Relaxed surfaces of PtHf7Ba8O24 (P-3m1)

Miller indices refer to the conventional cell with roughly a = 5.9 Å, c = 19.5 Å. A slab's termination, or an adsorbate's site, needn't be the most stable one. Unless it was free, the lattice is the bulk crystal's, which may come from another functional.

A (10-12) slab (24 Ba, 21 Hf, 72 O and 3 Pt atoms), relaxed in r2SCAN+rVV10:
120
Lattice="5.8956 0 0 0 22.0221 0 0 0 28.9795" pbc="T T F"
O 2.948 5.637 7.952
Ba 0 5.84 8.061
O 0 3.079 8.332
Ba 2.948 3.085 8.439
O 2.948 0.212 8.712
Hf 0 14.823 8.737
O 1.374 16.466 8.672
O 4.521 16.466 8.672
Ba 0 0.253 8.816
O 1.479 13.488 8.889
O 4.417 13.488 8.889
Ba 2.948 18.695 9.033
O 0 19.15 9.147
Hf 2.948 12.112 9.302
O 1.488 10.657 9.525
O 4.408 10.657 9.525
O 1.382 7.697 9.599
O 4.514 7.697 9.599
Hf 0 9.275 9.722
Hf 2.948 6.341 9.797
Pt 0 17.258 9.902
O 1.467 4.826 10.229
O 4.429 4.826 10.229
Hf 0 3.359 10.355
O 1.459 1.875 10.563
O 4.436 1.875 10.563
Hf 2.948 0.415 10.702
O 0 15.325 10.68
Ba 2.948 15.544 10.906
O 1.458 21.011 11.025
O 4.438 21.011 11.025
O 2.948 12.551 11.194
O 1.412 18.009 11.21
O 4.483 18.009 11.21
Hf 0 19.631 11.208
Ba 0 12.553 11.324
Ba 2.948 9.364 11.593
O 0 9.328 11.656
Ba 0 6.495 12.012
O 2.948 6.68 11.989
Ba 2.948 3.662 12.415
O 0 3.564 12.456
O 2.948 0.754 12.831
Ba 0 0.791 12.85
Ba 2.948 19.684 13.112
O 1.559 14.183 13.192
O 4.336 14.183 13.192
Hf 2.948 12.531 13.254
O 0 19.645 13.253
O 1.469 11.177 13.357
O 4.427 11.177 13.357
Ba 0 16.533 13.385
Hf 0 9.732 13.743
O 2.948 16.801 13.691
O 1.473 8.329 13.967
O 4.423 8.329 13.967
Hf 2.948 6.842 14.097
O 1.472 5.373 14.234
O 4.424 5.373 14.234
Hf 0 3.909 14.49
Pt 2.948 14.92 14.49
O 1.472 2.444 14.745
O 4.424 2.444 14.745
Hf 2.948 0.975 14.883
O 1.473 21.511 15.013
O 4.423 21.511 15.013
Hf 0 20.107 15.237
O 2.948 13.038 15.289
Ba 0 13.307 15.594
O 1.469 18.662 15.623
O 4.427 18.662 15.623
O 0 10.194 15.727
Hf 2.948 17.309 15.726
O 1.559 15.657 15.787
O 4.336 15.657 15.787
Ba 2.948 10.156 15.868
Ba 0 7.027 16.129
O 2.948 7.063 16.148
O 0 4.253 16.524
Ba 2.948 4.156 16.565
O 2.948 1.137 16.99
Ba 0 1.322 16.967
O 0 20.511 17.323
Ba 2.948 20.476 17.386
Ba 0 17.287 17.656
Hf 0 10.209 17.771
O 1.412 11.831 17.77
O 4.483 11.831 17.77
O 2.948 17.289 17.785
O 1.458 8.828 17.954
O 4.438 8.828 17.954
Ba 2.948 14.296 18.074
Hf 2.948 7.403 18.278
O 0 14.514 18.299
O 1.459 5.943 18.417
O 4.436 5.943 18.417
Hf 0 4.458 18.624
O 1.467 2.991 18.751
O 4.429 2.991 18.751
Pt 0 12.582 19.077
Hf 2.948 1.476 19.182
Hf 0 20.565 19.258
O 1.382 0.121 19.381
O 4.514 0.121 19.381
O 1.488 19.182 19.454
O 4.408 19.182 19.454
Hf 2.948 17.727 19.677
O 0 10.689 19.832
Ba 2.948 11.144 19.947
O 1.479 16.351 20.091
O 4.417 16.351 20.091
Ba 0 7.564 20.164
Hf 0 15.016 20.242
O 2.948 7.605 20.268
O 1.374 13.373 20.308
O 4.521 13.373 20.308
Ba 2.948 4.732 20.54
O 0 4.739 20.647
Ba 0 1.977 20.919
O 2.948 2.18 21.028

A (10-11) slab (24 Ba, 21 Hf, 72 O and 3 Pt atoms), relaxed in r2SCAN+rVV10 with the first 51 atoms held:
120
Lattice="5.8956 0 0 2.9478 20.1685 0 0 0 30.6182" pbc="T T F"
O 2.948 14.372 12.186
Hf 2.948 8.145 12.321
Ba 5.896 14.633 12.26
Ba 5.896 1.658 12.383
O 2.948 1.919 12.457
O 1.474 6.764 12.839
O 4.421 6.764 12.839
Ba 2.948 11.576 13.219
O 5.896 11.629 13.237
Hf 5.896 5.365 13.353
Ba 5.896 18.933 13.385
O 2.948 19.208 13.562
O 4.333 16.567 13.698
O 7.458 16.567 13.698
O 1.477 4.014 13.881
O 4.418 4.014 13.881
Hf 2.948 14.971 14.108
O 2.948 8.88 14.272
Ba 5.896 8.859 14.267
Hf 2.948 2.652 14.402
O 4.427 13.724 14.664
O 7.365 13.724 14.664
Pt 2.948 17.583 14.791
O 1.479 1.275 14.919
O 4.417 1.275 14.919
Hf 5.896 12.346 15.18
Ba 2.948 6.139 15.315
O 5.896 6.118 15.31
Hf 5.896 0.027 15.475
O 4.425 10.984 15.701
O 7.366 10.984 15.701
O 4.333 18.6 15.884
O 7.458 18.6 15.884
O 2.948 15.959 16.02
Hf 2.948 9.634 16.229
Ba 5.896 16.234 16.197
O 2.948 3.37 16.345
Ba 5.896 3.423 16.363
O 1.473 8.234 16.743
O 4.422 8.234 16.743
O 5.896 13.08 17.125
Ba 2.948 13.341 17.199
Ba 2.948 0.365 17.322
Hf 5.896 6.853 17.261
O 5.896 0.626 17.397
O 1.473 5.472 17.779
O 4.422 5.472 17.779
O 2.948 10.336 18.177
Ba 5.896 10.283 18.158
Hf 2.948 4.072 18.292
Ba 2.948 17.64 18.324
O 3.103 8.092 7.639
O 2.782 12.597 8.416
Ba 5.966 12.692 8.441
Hf 2.907 6.483 8.578
O 2.925 0.296 8.686
Ba 8.806 19.974 8.666
O 1.216 5.482 8.759
O 4.402 5.271 8.948
O 4.457 17.831 8.89
O 7.253 17.843 8.883
Ba 2.971 10.138 9.204
Hf 5.874 16.311 9.288
O 5.944 10.219 9.37
Hf 5.905 4.051 9.571
O 4.514 14.867 9.553
O 7.304 14.964 9.656
Pt 5.855 18.889 9.902
O 4.591 2.537 9.976
O 1.535 2.754 9.97
Hf 2.941 13.606 10.107
Ba 5.879 7.634 10.322
Hf 2.967 1.414 10.426
O 2.883 7.311 10.375
O 4.397 12.259 10.791
O 7.318 12.345 10.858
O 7.267 19.934 10.947
O 4.474 20.005 10.924
O 5.844 17.155 11.099
Hf 5.899 10.947 11.273
Ba 2.919 17.41 11.291
O 5.903 4.726 11.386
Ba 2.957 4.683 11.531
O 1.469 9.478 11.807
O 4.426 9.461 11.782
O 5.902 17.798 18.531
O 4.49 15.232 18.706
O 7.301 15.239 18.713
O 1.466 2.773 18.849
O 4.446 2.787 18.854
Hf 5.897 13.662 19.031
Ba 2.951 7.685 19.133
O 5.906 7.625 19.219
Hf 5.899 1.33 19.383
O 4.471 12.324 19.52
O 7.367 12.386 19.565
O 4.384 20.05 19.716
Pt 5.889 16.248 19.817
O 7.366 20.115 19.808
O 2.95 4.929 20.243
Ba 5.901 4.664 20.281
Hf 2.94 11.1 20.295
Hf 5.888 18.893 20.493
O 4.453 9.695 20.766
O 7.274 9.768 20.799
O 4.456 17.307 20.81
O 7.305 17.322 20.833
O 5.869 14.513 21.013
Ba 2.942 14.88 20.955
Hf 5.896 8.277 21.06
O 5.947 1.936 21.29
Ba 2.925 2.121 21.515
O 1.391 6.934 21.72
O 4.576 6.872 21.743
Ba 5.802 12.012 21.921
O 3.091 12.2 21.916
Hf 2.959 5.788 22.019
Ba 3.006 19.373 22.055
O 5.712 19.761 22.239
O 2.926 4.193 23.008

A (10-13) slab (24 Ba, 21 Hf, 72 O and 3 Pt atoms), relaxed in r2SCAN+rVV10 with the first 45 atoms held:
120
Lattice="5.8956 0 0 2.9478 24.8056 0 0 0 27.8482" pbc="T T F"
O 4.51 22.15 11.916
O 7.281 22.15 11.916
O 1.469 0.337 12.163
O 4.427 0.337 12.163
Hf 5.896 1.806 12.238
Hf 5.896 23.777 12.176
O 1.47 3.263 12.302
O 4.425 3.263 12.302
Hf 2.948 4.712 12.355
O 1.473 6.201 12.442
O 4.422 6.201 12.442
Hf 5.896 7.674 12.517
O 1.473 9.147 12.591
O 4.422 9.147 12.591
Hf 2.948 10.635 12.678
O 1.47 12.084 12.731
O 4.425 12.084 12.731
Hf 5.896 13.541 12.796
O 4.427 15.01 12.871
O 7.365 15.01 12.871
Hf 2.948 16.376 12.857
O 4.333 18.003 13.117
O 7.458 18.003 13.117
Ba 5.896 20.298 13.772
O 2.948 20.479 14.044
Ba 2.948 23.351 14.005
O 5.896 23.561 14.177
Ba 2.948 1.732 14.343
O 5.896 1.69 14.305
O 2.948 4.624 14.45
Ba 5.896 4.641 14.463
Pt 2.948 18.5 14.525
Ba 2.948 7.553 14.586
O 5.896 7.571 14.599
O 2.948 10.504 14.744
Ba 5.896 10.463 14.706
O 5.896 13.439 14.872
Ba 2.948 13.649 15.044
O 2.948 16.521 15.005
Ba 5.896 16.702 15.277
O 4.333 18.998 15.932
O 7.458 18.998 15.932
Hf 2.948 20.624 16.192
O 4.427 21.99 16.179
O 7.365 21.99 16.179
O 5.896 0.42 7.757
O 1.6 3.406 8.124
O 4.297 3.407 8.123
Hf 5.896 2.254 8.174
Hf 2.948 4.979 8.322
O 1.454 6.375 8.345
O 4.441 6.375 8.345
Hf 5.895 7.884 8.459
O 1.479 9.319 8.479
O 4.417 9.319 8.48
Hf 2.947 10.811 8.599
O 1.471 12.262 8.637
O 4.423 12.262 8.637
Hf 5.895 13.765 8.759
O 4.418 15.193 8.788
O 7.374 15.193 8.788
O 4.421 18.089 8.84
O 7.369 18.088 8.841
Hf 2.948 16.663 8.884
Hf 5.895 19.463 8.901
O 4.535 21.073 9.105
O 7.257 21.072 9.105
Ba 2.948 23.277 9.413
O 5.896 23.649 10.046
Ba 2.948 1.734 10.097
O 5.895 2.034 10.14
O 2.948 4.819 10.271
Ba 5.895 4.888 10.309
Ba 2.948 7.811 10.38
O 5.896 7.772 10.417
Ba 5.895 10.725 10.499
Pt 5.896 21.658 10.475
O 2.947 10.698 10.557
Ba 2.948 13.615 10.611
O 5.895 13.654 10.713
O 2.949 16.585 10.843
Ba 5.896 16.72 10.902
O 5.895 19.613 10.898
Ba 2.948 19.924 11.141
O 1.456 0.099 16.32
O 4.395 0.142 16.319
Hf 5.893 23.442 16.296
Hf 5.897 1.548 16.411
O 1.501 3.031 16.477
O 4.461 3.098 16.466
Hf 2.948 4.518 16.598
O 1.422 5.951 16.637
O 4.374 6.058 16.625
Hf 5.906 7.467 16.727
O 4.512 9.034 16.731
O 1.557 8.872 16.754
Hf 2.961 10.428 16.882
Hf 5.978 13.361 16.941
O 7.574 14.614 16.935
O 7.236 11.756 17.016
O 4.314 12.033 16.951
O 4.632 15.038 17.33
Ba 2.88 17.077 17.655
Ba 5.826 20.089 17.89
O 2.994 20.473 18.17
Ba 2.944 23.364 18.25
Ba 2.95 1.437 18.347
O 5.549 17.401 18.317
O 5.898 23.462 18.319
O 5.885 1.499 18.455
Ba 5.889 4.354 18.483
O 2.97 4.436 18.614
Ba 2.959 7.378 18.641
O 5.874 7.462 18.756
Ba 5.867 10.212 18.795
Pt 5.891 15.614 18.817
O 3.026 10.217 18.893
Ba 2.966 13.398 18.953
O 5.852 13.524 19.037
O 7.433 15.57 19.798

A (10-10) slab (16 Ba, 14 Hf, 48 O and 2 Pt atoms), relaxed in r2SCAN+rVV10 with the first 32 atoms held:
80
Lattice="5.8956 0 0 0 19.5116 0 0 0 26.0156" pbc="T T F"
O 1.562 1.26 11.255
O 4.333 1.26 11.255
O 1.474 8.551 11.306
O 4.421 8.551 11.306
O 1.469 15.745 11.309
O 4.427 15.745 11.309
O 2.948 18.251 12.055
Ba 0 3.495 12.157
O 2.948 3.766 12.163
Hf 0 7.327 12.157
Ba 0 10.939 12.157
O 2.948 10.961 12.156
Hf 0 14.543 12.157
Ba 0 18.562 12.157
O 1.477 6.154 13.01
O 4.418 6.154 13.01
O 1.47 13.357 13.006
O 4.425 13.357 13.006
Ba 2.948 0.949 13.859
Hf 2.948 4.968 13.859
O 0 8.551 13.859
Ba 2.948 8.573 13.859
Hf 2.948 12.185 13.859
O 0 15.745 13.853
Ba 2.948 16.016 13.859
O 0 1.26 13.961
O 1.479 3.766 14.707
O 4.417 3.766 14.707
O 1.473 10.961 14.71
O 4.422 10.961 14.71
O 1.386 18.251 14.761
O 4.51 18.251 14.761
O 5.801 6.141 7.544
O 5.89 13.455 7.607
Ba 5.778 8.38 8.589
Ba 0.002 15.71 8.66
O 2.87 1.267 8.884
Hf 0.07 4.879 8.921
O 3.019 8.314 8.933
Hf 5.886 12.106 8.918
O 2.942 15.472 8.887
Ba 5.87 0.758 8.988
O 1.748 4.018 9.449
O 1.495 10.952 9.445
O 4.359 10.988 9.454
O 4.613 3.606 9.564
O 1.509 18.238 9.71
O 4.362 18.243 9.695
Hf 2.933 9.689 10.312
Hf 2.946 16.774 10.325
Hf 2.98 2.675 10.361
O 5.881 6.161 10.397
Ba 2.961 6.284 10.52
O 0.004 13.322 10.452
Ba 2.945 13.374 10.482
Pt 2.933 19.49 10.459
Ba 0.003 6.137 15.533
Ba 5.882 13.228 15.496
Pt 0.014 0.022 15.557
O 2.944 6.189 15.564
O 2.962 13.351 15.619
Hf 0.002 2.738 15.69
Hf 0.015 9.822 15.704
Hf 5.863 16.836 15.654
O 1.439 1.273 16.306
O 4.481 1.269 16.321
O 4.231 15.906 16.451
O 4.484 8.524 16.562
O 1.453 8.56 16.571
O 1.2 15.493 16.566
Ba 2.973 18.754 17.028
O 0.005 4.039 17.128
Hf 2.957 7.405 17.098
O 5.825 11.197 17.082
Hf 2.878 14.632 17.095
O 0.077 18.244 17.132
Ba 2.946 3.802 17.356
Ba 3.065 11.131 17.426
O 2.953 6.057 18.409
O 3.043 13.371 18.471
